Relaxed structures: GaSb/InAs on In0.75Ga0.25As(001)

Each layer is strained to the substrate's lattice, and an alloy is one quasirandom cell.

A superlattice of the two layers (As6Ga6In6Sb6), relaxed in r2SCAN:
24
Lattice="4.2264 0 0 0 4.2264 0 0 0 37.3116" pbc="T T T"
Ga 0 0 0.783
Sb 2.113 0 2.34
Ga 2.113 2.113 3.893
Sb 0 2.113 5.449
Ga 0 0 7.006
Sb 2.113 0 8.562
Ga 2.113 2.113 10.119
Sb 0 2.113 11.675
Ga 0 0 13.231
Sb 2.113 0 14.786
Ga 2.113 2.113 16.343
Sb 0 2.113 17.884
In 0 0 19.671
As 2.113 0 21.222
In 2.113 2.113 22.777
As 0 2.113 24.328
In 0 0 25.88
As 2.113 0 27.431
In 2.113 2.113 28.983
As 0 2.113 30.535
In 0 0 32.087
As 2.113 0 33.639
In 2.113 2.113 35.19
As 0 2.113 36.756
